Relaxed structures: amorphous SiO2/HfO2 with an oxide layer of 50% V and 50% Yb

Each slab has the added oxide between SiO2 below and HfO2 above. Learned potentials melted, quenched and relaxed it. DFT then relaxed only its middle, for up to 12 steps.

A slab (Hf24O112Si24V4Yb4), relaxed in r2SCAN:
168
Lattice="10.5 0 0 0 10.5 0 0 0 30" pbc="T T F"
O 3.533 9.895 5.43
O 1.272 0.677 5.519
O 3.287 2.171 5.486
O 3.229 7.18 5.78
O 9.991 2.781 5.873
Si 2.821 0.724 6.033
O 2.45 4.68 5.997
O 9.232 0.253 6.222
O 5.011 3.895 6.174
Si 0.002 1.269 6.28
O 7.404 2.807 6.329
Si 3.462 3.5 6.393
Si 3.416 8.642 6.461
Si 2.376 6.126 6.691
Si 8.826 3.444 6.801
O 8.62 5.064 6.9
O 0.836 6.633 6.853
Si 6.089 3.212 7.177
O 1.993 8.897 7.257
O 7.237 9.408 7.348
O 4.726 8.61 7.394
Si 8.752 9.887 7.522
O 3.221 0.674 7.639
O 6.768 6.92 7.593
O 9.786 8.64 7.694
O 0.48 1.343 7.84
Si 0.744 7.982 7.783
O 5.498 1.942 7.999
O 3.233 3.182 7.992
Si 7.53 5.58 8.016
Si 6.188 8.374 8.012
O 6.457 4.384 8.228
O 3.021 6.167 8.206
O 9.069 2.975 8.343
Si 3.953 1.817 8.541
O 8.807 0.345 8.841
Si 9.789 1.639 8.9
O 1.163 7.524 9.323
O 8.193 5.828 9.515
O 6.031 8.443 9.623
Si 2.49 6.605 9.673
O 3.832 1.821 10.125
O 10.273 1.996 10.383
O 3.736 7.293 10.419
O 3.949 9.795 10.503
O 2.14 5.329 10.621
Si 4.83 8.437 10.752
O 7.765 2.215 11.249
V 8.514 5.735 11.248
Si 3.978 0.686 11.263
Si 9.334 2.635 11.534
O 9.458 4.262 11.571
O 9.341 7.178 11.767
O 5.436 0.862 11.978
Si 2.476 4.956 12.161
O 5.412 8.4 12.227
O 2.803 0.855 12.344
O 7.239 5.672 12.282
Si 6.717 1.743 12.401
O 1.74 3.546 12.546
O 4.077 4.716 12.469
O 9.603 9.693 12.689
O 9.742 1.902 12.906
O 6.189 3.096 13.085
O 1.899 6.13 13.085
Si 9.29 8.157 13.129
O 7.512 0.653 13.351
V 2.385 2.167 13.467
Si 9.181 0.515 13.556
Si 4.886 3.901 13.63
O 7.837 8.072 13.83
O 10.417 7.531 14.087
Yb 5.919 9.301 14.051
O 3.85 2.78 14.229
O 3.704 9.541 14.412
Si 1.116 6.499 14.462
O 1.395 1.644 14.584
Yb 7.09 6.171 14.676
O 5.382 4.804 14.864
O 9.547 0.357 15.066
O 0.66 5.225 15.271
O 2.175 7.395 15.336
O 5.848 0.392 15.562
O 5.814 7.725 15.642
V 2.741 9.013 15.666
O 8.396 5.261 15.848
O 1.466 10.005 16.107
O 7.744 2.149 16.747
O 10.488 2.537 16.691
V 6.964 0.657 16.788
Hf 9.971 4.44 16.76
Hf 10.349 0.672 16.865
O 8.123 9.879 16.911
Yb 4.694 4.244 16.972
O 3.215 2.869 17.099
Si 5.064 7.707 17.107
O 3.821 8.861 17.099
O 4.248 6.306 17.288
O 0.838 5.041 18.094
O 6.078 8.127 18.316
O 6.135 3.728 18.438
O 1.293 0.599 18.486
O 6.5 0.718 18.522
O 8.954 4.056 18.538
O 1.338 7.953 18.535
O 9.205 0.768 18.703
Hf 2.346 6.169 18.748
O 9.117 7.936 18.78
O 3.836 0.629 18.875
Hf 2.707 2.316 18.879
Hf 7.825 2.533 19
Hf 7.99 9.441 19.023
O 3.556 4.448 19.156
Hf 2.589 9.436 19.215
O 3.617 7.593 19.54
O 1.125 2.578 20.118
Yb 10.359 4.422 20.201
Hf 5.26 0.731 20.334
Hf 0.035 0.853 20.319
Hf 5.253 4.081 20.255
Hf 10.427 7.736 20.277
Hf 5.371 7.864 20.344
O 1.355 6.124 20.444
O 6.476 2.416 20.546
O 5.752 5.967 20.486
O 6.53 9.546 20.468
O 1.2 9.592 20.596
O 3.917 2.434 20.691
O 9.091 2.437 20.708
O 9.163 9.611 20.733
O 9.23 6.161 20.838
O 3.978 9.604 20.817
O 5.033 0.796 22.409
O 10.285 0.786 22.423
O 5.034 4.293 22.409
O 10.287 4.288 22.425
O 5.035 7.795 22.405
O 10.286 7.79 22.426
O 2.506 0.79 22.604
O 7.758 0.799 22.616
O 2.509 4.293 22.607
O 7.76 4.296 22.614
O 2.506 7.793 22.603
O 7.762 7.798 22.614
Hf 3.626 2.542 22.89
Hf 8.877 2.546 22.91
Hf 3.625 6.045 22.89
Hf 8.877 6.046 22.91
Hf 3.624 9.543 22.888
Hf 8.876 9.549 22.908
Hf 1.044 0.789 24.003
Hf 6.285 0.798 23.997
Hf 1.046 4.29 24.005
Hf 6.287 4.297 23.997
Hf 1.044 7.791 24.005
Hf 6.287 7.798 23.994
O 2.196 2.539 24.422
O 4.995 2.549 24.366
O 7.437 2.549 24.432
O 10.254 2.54 24.378
O 2.192 6.044 24.422
O 7.434 6.048 24.427
O 10.249 6.038 24.383
O 4.994 6.05 24.364
O 2.193 9.538 24.422
O 4.994 9.547 24.362
O 7.434 9.549 24.428
O 10.249 9.546 24.382

A slab (Hf24O112Si24V4Yb4), relaxed in r2SCAN:
168
Lattice="10.5 0 0 0 10.5 0 0 0 29" pbc="T T F"
O 6.418 1.572 5.02
O 6.151 4.342 5.046
O 4.098 6.416 5.021
O 1.29 6.825 5.066
O 8.534 3.008 5.193
O 9.166 7.465 5.166
O 7.341 9.453 5.327
O 0.769 2.7 5.592
Si 6.956 3.012 5.59
O 6.619 6.899 5.598
O 4.811 10.078 5.585
O 10.021 4.987 5.655
Si 5.498 5.743 5.654
Si 6.309 0.128 5.78
Si 10.364 6.546 5.796
Si 2.75 7.057 5.76
Si 7.791 7.989 5.88
Si 9.867 3.431 6.001
O 2.774 8.665 5.991
O 2.642 0.963 6.05
Si 3.431 10.082 6.414
Si 2.055 2.389 6.548
O 3.116 3.634 6.569
O 6.863 2.955 7.223
O 5.06 5.32 7.16
O 2.64 6.227 7.154
O 6.517 0.387 7.365
O 10.346 6.828 7.407
Si 3.524 4.917 7.513
O 8.091 8.083 7.488
O 9.66 3.035 7.575
O 3.594 10.123 8.021
O 1.585 2.335 8.107
Si 6.589 1.735 8.25
Si 9.029 7.041 8.327
O 8.13 5.674 8.501
Si 0.115 2.522 8.796
O 5.19 2.052 9.004
O 3.407 4.61 9.082
O 10.27 1.05 9.431
O 7.698 1.556 9.412
Si 3.281 9.845 9.602
O 9.293 7.766 9.739
O 1.689 9.84 9.775
O 0.089 3.695 9.916
O 5.943 4.742 9.886
Si 7.336 5.534 9.93
O 3.913 8.461 10.225
Si 4.394 4.665 10.35
O 6.956 7.061 10.418
O 3.734 0.601 10.54
Si 0.498 0.089 10.56
Si 4.796 1.801 10.562
O 7.526 9.701 10.647
Si 8.084 8.202 10.758
Si 7.542 0.815 10.854
O 8.354 4.761 10.915
O 4.275 3.24 11.175
Si 9.963 4.537 11.185
O 4.022 5.92 11.297
O 6.086 1.28 11.39
O 10.24 9.45 11.383
O 0.16 5.901 11.579
Si 3.774 7.538 11.588
O 0.843 1.235 11.717
O 8.656 1.3 11.91
O 2.389 7.79 12.325
O 8.48 7.82 12.307
O 10.053 3.49 12.447
Si 10.06 1.893 12.463
Yb 0.334 7.761 12.552
O 4.998 7.855 12.65
O 7.246 5.435 13.614
O 5.669 2.31 13.822
V 7.989 6.949 13.791
O 10.199 1.518 14.066
Yb 5.45 4.433 14.203
Si 5.135 7.812 14.261
O 0.354 9.323 14.402
O 9.471 6.859 14.499
O 6.753 7.918 14.605
O 4.591 6.388 14.911
O 4.377 9.029 14.97
V 0.282 0.291 15.126
O 3.661 4.033 15.307
V 5.939 1.817 15.394
O 7.245 0.718 15.608
O 1.942 0.626 15.705
O 4.457 1.133 16.009
O 6.221 3.447 16.034
O 2.24 7.556 16.135
Hf 3.052 9.333 16.344
Hf 2.913 2.493 16.407
Hf 2.993 5.719 16.366
O 1.571 4.089 16.547
O 9.813 0.321 16.572
O 6.809 8.914 17.335
Hf 7.821 0.056 17.406
O 4.122 2.896 17.94
O 4.411 5.919 17.866
O 4.17 8.946 17.95
O 1.657 9.523 18.011
O 1.869 2.017 18.098
O 9.853 5.724 18.208
O 1.914 5.868 18.164
O 6.987 5.928 18.186
O 7.285 1.853 18.263
O 9.951 2.415 18.301
Yb 5.965 3.978 18.251
Hf 0.649 4.132 18.41
Yb 0.617 7.574 18.427
Hf 5.836 7.569 18.392
O 9.417 9.347 18.432
Hf 0.483 0.599 18.63
O 7.293 10.212 19.585
Hf 3.271 2.286 19.717
Hf 8.552 2.455 19.741
Hf 3.262 5.82 19.722
Hf 8.465 5.803 19.657
Hf 3.171 9.417 19.724
O 2.067 4.036 19.843
O 7.387 4.059 19.832
O 7.394 7.699 19.846
O 2.163 7.644 19.907
V 8.474 9.111 19.969
O 1.919 0.54 20.051
O 4.449 0.602 20.131
O 4.6 4.12 20.144
O 4.705 7.51 20.122
O 9.7 0.621 20.208
O 9.851 4.108 20.192
O 9.836 7.551 20.208
O 3.431 2.327 21.815
O 8.681 2.327 21.818
O 3.431 5.829 21.815
O 8.681 5.828 21.817
O 3.432 9.327 21.814
O 8.681 9.325 21.817
O 0.708 2.324 22.017
O 5.96 2.326 22.013
O 0.709 5.824 22.015
O 5.96 5.825 22.012
O 0.709 9.325 22.014
O 5.959 9.327 22.011
Hf 4.848 0.578 22.299
Hf 10.098 0.573 22.302
Hf 4.848 4.077 22.298
Hf 10.097 4.074 22.303
Hf 4.847 7.576 22.297
Hf 10.097 7.574 22.302
Hf 2.184 2.324 23.402
Hf 7.433 2.325 23.402
Hf 2.184 5.823 23.402
Hf 7.434 5.825 23.402
Hf 2.186 9.323 23.401
Hf 7.433 9.325 23.401
O 1.039 0.573 23.827
O 3.481 0.576 23.771
O 6.288 0.577 23.824
O 8.73 0.575 23.775
O 1.039 4.074 23.83
O 3.48 4.076 23.77
O 6.288 4.077 23.826
O 8.729 4.077 23.776
O 1.041 7.574 23.827
O 3.481 7.576 23.773
O 6.289 7.577 23.824
O 8.73 7.576 23.777

A slab (Hf24O112Si24V4Yb4), relaxed in r2SCAN:
168
Lattice="10.5 0 0 0 10.5 0 0 0 30" pbc="T T F"
O 5.259 4.156 5.523
O 2.559 4.74 5.454
O 4.433 6.752 5.467
O 10.474 4.151 5.79
Si 4.066 5.213 5.901
O 2.59 8.597 5.9
O 5.955 1.586 6.008
O 5.133 9.379 5.963
O 7.864 3.404 6.201
O 10.284 9.016 6.178
Si 4.122 8.143 6.306
Si 6.244 3.152 6.388
Si 1.242 4.993 6.405
O 0.971 6.608 6.436
O 7.634 10.082 6.465
Si 6.064 0.06 6.622
Si 1.165 8.214 6.608
Si 9.262 3.897 6.865
Si 8.955 9.348 7.104
O 3.843 5.244 7.5
O 9.126 5.378 7.507
O 8.441 7.936 7.678
O 5.896 3.523 7.934
O 4.256 7.725 7.905
O 1.379 4.453 7.957
O 5.434 0.229 8.121
O 9.848 2.943 8.08
O 1.408 8.662 8.141
O 6.817 6.023 8.281
O 9.446 10.3 8.318
Si 8.358 6.497 8.357
Si 3.867 6.323 8.694
O 7.456 1.682 8.923
Si 6.134 4.733 8.995
Si 0.545 3.571 9.054
Si 8.632 0.635 9.401
Si 6.261 0.642 9.459
O 2.438 6.727 9.476
O 4.747 5.283 9.689
Si 1.691 8.26 9.652
O 1.711 2.816 9.886
O 8.985 6.607 9.854
O 7.455 10.137 10.055
O 7.045 4.176 10.232
O 10.245 4.399 10.184
O 9.758 1.307 10.32
O 2.882 9.124 10.306
O 5.236 1.091 10.586
O 0.369 8.709 10.599
O 4.981 7.474 10.745
Si 9.715 5.688 10.986
Si 3.89 8.434 11.367
Si 2.138 2.692 11.478
O 2.823 1.224 11.601
O 0.493 6.356 11.725
Si 7.555 3.924 11.797
Si 4.335 0.742 11.909
Si 9.825 1.688 11.892
Yb 4.737 5.717 11.93
O 8.428 2.555 12.13
O 3.197 3.816 12.058
O 8.592 5.181 12.064
Si 10.214 9.047 12.104
O 0.657 2.545 12.238
O 3.003 7.244 12.223
O 4.406 9.66 12.259
O 9.973 0.157 12.552
O 6.165 4.109 12.616
O 9.001 8.204 12.712
Si 1.478 7.039 12.842
O 0.978 8.601 13.121
O 4.911 1.523 13.161
O 6.073 6.94 13.321
Hf 4.613 3.264 13.943
O 1.464 6.162 14.127
O 4.303 5.454 14.422
Yb 8.157 7.188 14.441
Si 5.098 6.911 14.605
O 4.01 8.07 14.816
O 2.283 0.331 14.979
O 2.957 3.137 14.983
O 8.803 5.337 15.195
Yb 0.326 9.777 15.185
O 5.775 2.796 15.421
O 0.664 3.652 15.619
Yb 2.313 5.102 15.585
O 6.184 7.049 15.848
O 9.407 8.247 15.899
Hf 3.467 9.639 15.988
O 5.14 0.29 16.224
O 0.09 1.011 16.225
V 9.935 4.659 16.306
Hf 1.806 1.839 16.377
O 1.527 8.754 16.638
O 0.597 5.897 16.822
V 5.446 1.879 16.88
O 3.946 2.715 17.245
V 5.578 7.585 17.544
O 2.703 0.301 17.631
O 6.926 2.553 17.594
O 9.382 3.706 17.557
O 3.981 8.361 17.571
Hf 10.341 7.707 17.695
O 6.693 8.594 18.085
O 1.554 2.532 18.387
O 5.386 6.199 18.513
O 9.015 6.611 18.578
O 5.324 1.226 18.807
Hf 2.303 9.163 18.796
O 1.634 7.228 18.88
O 8.597 1.321 19.016
O 10.49 9.349 19.08
Hf 10.221 2.692 19.241
Hf 3.575 2.587 19.282
V 7.009 2.558 19.401
O 5.513 3.621 19.705
O 3.139 4.436 19.825
O 8.181 3.755 19.864
O 0.175 4.455 20.036
O 3.77 9.377 20.019
Hf 8.882 5.694 20.323
Hf 9.046 10.374 20.298
Hf 5.129 5.503 20.395
Hf 1.735 5.832 20.378
O 7.204 9.677 20.4
Hf 5.359 10.48 20.439
O 10.386 1.442 20.8
O 6.983 6.314 20.811
O 3.734 1.495 20.862
O 6.823 1.625 20.877
O 3.563 6.669 20.898
O 10.473 6.795 20.939
O 1.785 0.224 22.503
O 5.283 0.225 22.503
O 8.786 0.224 22.504
O 1.783 5.475 22.502
O 5.285 5.475 22.502
O 8.786 5.475 22.501
O 1.784 2.75 22.695
O 5.285 2.75 22.698
O 8.782 2.75 22.695
O 1.783 8.002 22.694
O 5.284 8.002 22.697
O 8.784 8.001 22.695
Hf 0.033 1.635 22.985
Hf 3.534 1.635 22.986
Hf 7.033 1.636 22.987
Hf 0.033 6.886 22.984
Hf 3.533 6.886 22.984
Hf 7.033 6.886 22.985
Hf 1.784 4.221 24.085
Hf 5.285 4.222 24.085
Hf 8.784 4.222 24.085
Hf 1.784 9.471 24.086
Hf 5.285 9.472 24.087
Hf 8.785 9.471 24.087
O 0.035 0.266 24.461
O 3.534 0.265 24.462
O 7.034 0.264 24.46
O 0.033 3.074 24.508
O 3.534 3.074 24.511
O 7.033 3.074 24.514
O 0.033 5.516 24.458
O 3.533 5.516 24.458
O 7.036 5.515 24.458
O 0.034 8.323 24.51
O 3.533 8.324 24.51
O 7.035 8.323 24.512

A slab (Hf24O112Si24V4Yb4), relaxed in r2SCAN:
168
Lattice="10.5 0 0 0 10.5 0 0 0 30" pbc="T T F"
O 8.712 0.802 5.455
O 3.571 0.845 5.622
O 0.924 1.578 5.57
O 3.072 6.178 5.611
O 9.361 3.34 5.697
O 2.744 3.464 5.711
O 8.337 8.736 5.896
O 6.132 10.405 5.853
Si 9.87 1.815 6.035
O 0.664 5.128 6.018
Si 2.43 1.911 6.139
O 8.807 6.131 6.106
O 4.128 8.732 6.081
Si 7.721 10.218 6.199
Si 2.249 4.91 6.259
Si 9.651 4.77 6.441
Si 4.583 10.281 6.38
Si 3.612 7.319 6.667
Si 8.448 7.494 6.937
O 4.711 6.505 7.545
O 9.931 1.533 7.638
O 7.008 7.413 7.631
O 2.352 7.602 7.677
O 2.51 1.845 7.766
O 7.852 10.403 7.811
O 2.392 4.998 7.884
O 4.439 0.126 7.983
O 9.295 4.494 8.013
O 9.434 7.773 8.215
O 7.606 2.42 8.307
O 6.715 4.896 8.395
Si 6.062 6.389 8.406
Si 8.604 1.15 8.492
Si 2.115 6.365 8.716
Si 3.667 1.329 8.785
Si 7.96 3.932 8.766
O 4.771 2.489 9.161
O 0.737 6.519 9.507
Si 9.874 7.35 9.704
O 3.244 6.298 9.888
O 6.059 6.863 9.936
O 2.88 0.555 9.981
O 8.986 1.055 10.062
O 8.255 3.942 10.354
O 8.775 6.408 10.37
Si 4.619 3.107 10.709
O 5.43 4.481 10.757
O 10.047 8.538 10.808
Si 3.2 9.98 11.143
O 2.749 8.42 11.158
O 4.816 9.95 11.215
Si 5.837 5.97 11.254
O 3.162 3.36 11.351
Si 8.611 5.162 11.375
Si 3.238 6.87 11.402
O 7.268 10.489 11.611
Si 8.58 0.997 11.651
O 5.465 2.03 11.684
Si 5.796 0.45 11.975
O 4.758 6.867 12.037
O 7.157 5.567 12.155
O 2.499 5.797 12.35
O 9.739 0.096 12.383
O 9.728 4.89 12.431
Si 10.024 9.006 12.36
O 2.569 0.131 12.486
O 8.134 2.265 12.514
Si 3.014 4.249 12.807
O 0.93 8.661 13.083
Yb 6.558 3.539 13.379
O 4.536 4.215 13.378
O 8.901 8.257 13.354
O 5.529 0.256 13.603
O 1.833 3.717 13.74
Si 2.029 9.684 13.684
O 3.472 8.881 14.193
Yb 10.422 4.276 14.261
O 8.086 4.493 14.704
V 5.078 9.478 14.692
O 1.461 10.452 14.931
O 0.488 6.358 15.004
O 6.508 8.463 14.956
V 8.35 8.488 15.023
O 6.558 2.572 15.294
O 8.824 10.004 15.494
O 9.566 2.802 15.757
V 7.819 3.403 16.066
O 4.695 10.215 16.122
O 9.041 7.444 16.181
V 0.38 6.805 16.611
Yb 2.524 10.167 16.675
Yb 9.716 1.018 16.85
O 1.415 8.214 17.016
O 1.326 1.258 17.234
O 0.892 5.293 17.241
O 7.278 4.533 17.279
O 7.898 1.913 17.566
O 10.369 7.004 18.791
O 2.675 3.176 18.896
O 5.257 6.734 18.924
O 7.847 10.012 18.883
O 2.602 10.094 18.853
O 5.356 10.135 18.905
O 0.022 10.241 18.892
Hf 6.663 1.28 19.037
O 0.101 3.091 18.961
O 5.637 3.131 18.997
Hf 6.542 5.095 19.05
O 7.737 6.786 18.951
O 2.427 6.623 19.058
Hf 1.465 1.464 19.227
Hf 1.482 4.796 19.199
Hf 1.385 8.389 19.274
Hf 6.649 8.429 19.372
O 8.162 4.716 20.234
O 8.157 1.546 20.377
Hf 4.134 3.141 20.411
Hf 9.21 6.685 20.362
Hf 9.24 10.163 20.425
Hf 9.376 3.15 20.508
Hf 3.934 6.633 20.465
Hf 4.027 10.163 20.453
O 2.959 1.399 20.63
O 2.934 4.842 20.696
O 2.888 8.433 20.694
O 0.164 4.982 20.818
O 8.119 8.42 20.783
O 0.169 1.388 20.924
O 5.457 1.356 20.878
O 5.431 4.95 20.862
O 5.397 8.435 20.938
O 0.141 8.451 20.895
O 4.262 3.16 22.544
O 9.517 3.178 22.544
O 9.52 6.678 22.543
O 4.268 6.649 22.55
O 4.261 10.172 22.553
O 9.514 10.167 22.552
O 1.539 3.171 22.746
O 6.791 3.169 22.732
O 1.547 6.672 22.743
O 6.793 6.665 22.733
O 6.786 10.17 22.748
O 1.54 10.168 22.758
Hf 0.427 1.421 23.037
Hf 5.67 1.421 23.034
Hf 0.427 4.924 23.029
Hf 5.671 4.915 23.028
Hf 0.427 8.419 23.041
Hf 5.678 8.415 23.032
Hf 3.011 3.167 24.133
Hf 8.255 3.173 24.124
Hf 3.01 6.663 24.135
Hf 8.261 6.669 24.125
Hf 3.012 10.167 24.142
Hf 8.258 10.171 24.132
O 4.301 1.42 24.51
O 9.547 1.427 24.498
O 4.3 4.907 24.504
O 9.547 4.928 24.495
O 4.302 8.411 24.498
O 9.55 8.42 24.508
O 1.86 1.422 24.567
O 7.108 1.426 24.557
O 1.857 4.921 24.562
O 7.106 4.92 24.554
O 1.862 8.413 24.572
O 7.111 8.417 24.556

A slab (Hf24O112Si24V4Yb4), relaxed in r2SCAN:
168
Lattice="10.5 0 0 0 10.5 0 0 0 30" pbc="T T F"
O 4.519 5.859 5.452
O 6.736 7.377 5.59
O 4.384 8.617 5.553
O 4.951 3.143 5.786
O 8.844 5.83 5.929
O 5.227 0.574 5.988
Si 5.155 7.275 5.974
O 8.979 3.137 6.128
O 2.621 10.382 6.24
O 0.638 4.596 6.385
Si 4.517 4.554 6.443
Si 8.043 7.101 6.525
Si 4.161 9.939 6.46
O 8.569 0.456 6.634
Si 9.541 4.578 6.644
O 9.036 8.365 6.587
O 1.422 2.11 6.695
Si 5.426 1.963 6.803
Si 8.461 1.982 7.15
O 3.075 4.313 7.136
Si 1.624 3.633 7.25
Si 1.598 0.597 7.276
O 6.899 2.22 7.369
Si 9.264 9.726 7.424
O 5.689 4.797 7.549
O 0.322 10.137 7.469
O 5.017 7.252 7.601
O 7.51 6.721 8.023
O 4.37 9.854 8.099
O 4.508 1.939 8.157
O 9.303 4.631 8.278
Si 6.006 6.187 8.322
O 9.339 2.092 8.531
O 2.257 0.732 8.754
O 1.1 3.578 8.803
Si 3.866 0.668 8.941
O 8.564 9.489 8.891
Si 10.008 3.449 9.163
O 5.61 6.259 9.903
Si 9.12 9.225 10.383
O 4.313 0.544 10.462
O 9.792 3.424 10.729
O 9.319 7.623 10.654
O 0.039 9.973 10.696
Si 5.13 6.771 11.372
O 7.972 9.751 11.412
O 3.582 7.325 11.544
O 8.401 5.331 11.731
Si 3.741 1.182 11.843
O 4.072 2.782 11.77
O 5.989 8.075 11.827
O 2.149 0.786 11.87
Si 8.872 3.785 12.02
Si 9.174 6.718 11.995
Si 0.989 10.178 11.998
O 7.644 2.821 12.278
O 5.188 5.536 12.405
O 1.574 8.731 12.45
Si 7.196 8.858 12.533
Si 2.84 7.811 12.902
O 10.409 6.555 12.973
O 8.213 7.667 13.019
O 10.449 0.258 13.142
O 4.561 0.651 13.104
Hf 4.128 4.088 13.187
O 9.931 3.765 13.269
Yb 6.46 1.58 13.459
O 2.206 3.807 13.496
O 6.966 9.842 13.786
O 2.598 6.501 13.881
O 3.741 8.758 13.893
Si 0.754 3.787 14.155
O 5.262 3.176 14.496
O 8.663 1.459 14.65
V 10.049 0.609 14.819
Yb 9.631 7.368 14.773
O 0.691 2.374 15.038
O 1.607 10.227 14.994
V 3.23 9.917 15.146
O 0.756 5.04 15.232
O 9.198 9.499 15.247
Si 1.856 6.301 15.357
O 6.381 0.973 15.555
O 3.558 1.086 15.738
O 0.956 7.557 15.749
V 7.435 10.113 15.753
O 8.169 6.473 15.922
O 6.491 8.917 16.438
O 2.957 5.882 16.469
Hf 1.841 1.791 16.614
Yb 5.138 2.279 16.571
O 3.391 9.12 16.629
O 0.001 0.679 16.67
O 3.262 3.216 16.828
O 8.07 0.113 17.338
Si 7.767 6.062 17.371
O 6.906 4.662 17.482
Hf 2.984 4.74 18.039
O 4.831 0.531 18.186
O 1.907 0.592 18.249
Hf 10.454 9.836 18.178
O 9.085 5.763 18.349
O 1.28 3.09 18.388
O 6.995 7.108 18.37
Hf 6.939 9.278 18.5
O 5.432 3.101 18.675
O 1.468 8.591 18.73
O 8.918 8.613 18.683
Hf 3.389 9.61 18.67
O 8.511 3.151 18.902
O 1.428 5.638 18.869
O 5.065 8.56 18.933
O 4.33 5.577 19.141
V 6.851 3.972 19.165
Hf 10.314 4.333 19.2
O 10.212 0.528 19.718
O 7.099 0.319 19.879
Yb 5.041 1.481 20.12
Hf 1.723 1.666 20.114
Hf 5.213 6.981 20.126
Hf 8.647 7.036 20.088
O 6.883 5.384 20.168
Hf 1.397 7.145 20.196
Hf 8.558 1.58 20.265
O 3.189 0.245 20.362
O 3.217 2.885 20.552
O 10.196 5.7 20.604
O 3.301 7.836 20.597
O 6.868 2.811 20.712
O 10.406 2.892 20.683
O 6.955 8.104 20.656
O 10.278 8.195 20.714
O 1.588 1.689 22.313
O 5.08 1.687 22.314
O 8.575 1.687 22.315
O 1.584 6.945 22.288
O 5.077 6.94 22.292
O 8.576 6.942 22.289
O 1.584 4.215 22.498
O 5.08 4.213 22.509
O 8.58 4.212 22.504
O 1.587 9.472 22.486
O 5.089 9.47 22.489
O 8.584 9.47 22.487
Hf 3.332 3.097 22.8
Hf 6.829 3.099 22.802
Hf 10.333 3.101 22.796
Hf 3.336 8.353 22.768
Hf 6.835 8.352 22.771
Hf 10.335 8.355 22.767
Hf 1.587 0.431 23.891
Hf 5.087 0.431 23.893
Hf 8.585 0.431 23.892
Hf 1.583 5.693 23.877
Hf 5.08 5.693 23.884
Hf 8.582 5.693 23.879
O 3.329 6.985 24.246
O 6.829 6.986 24.247
O 10.331 6.985 24.238
O 3.334 1.725 24.275
O 6.829 1.727 24.276
O 10.334 1.726 24.266
O 3.329 4.543 24.321
O 6.832 4.546 24.319
O 10.334 4.545 24.313
O 3.338 9.781 24.305
O 6.839 9.782 24.31
O 10.336 9.783 24.305
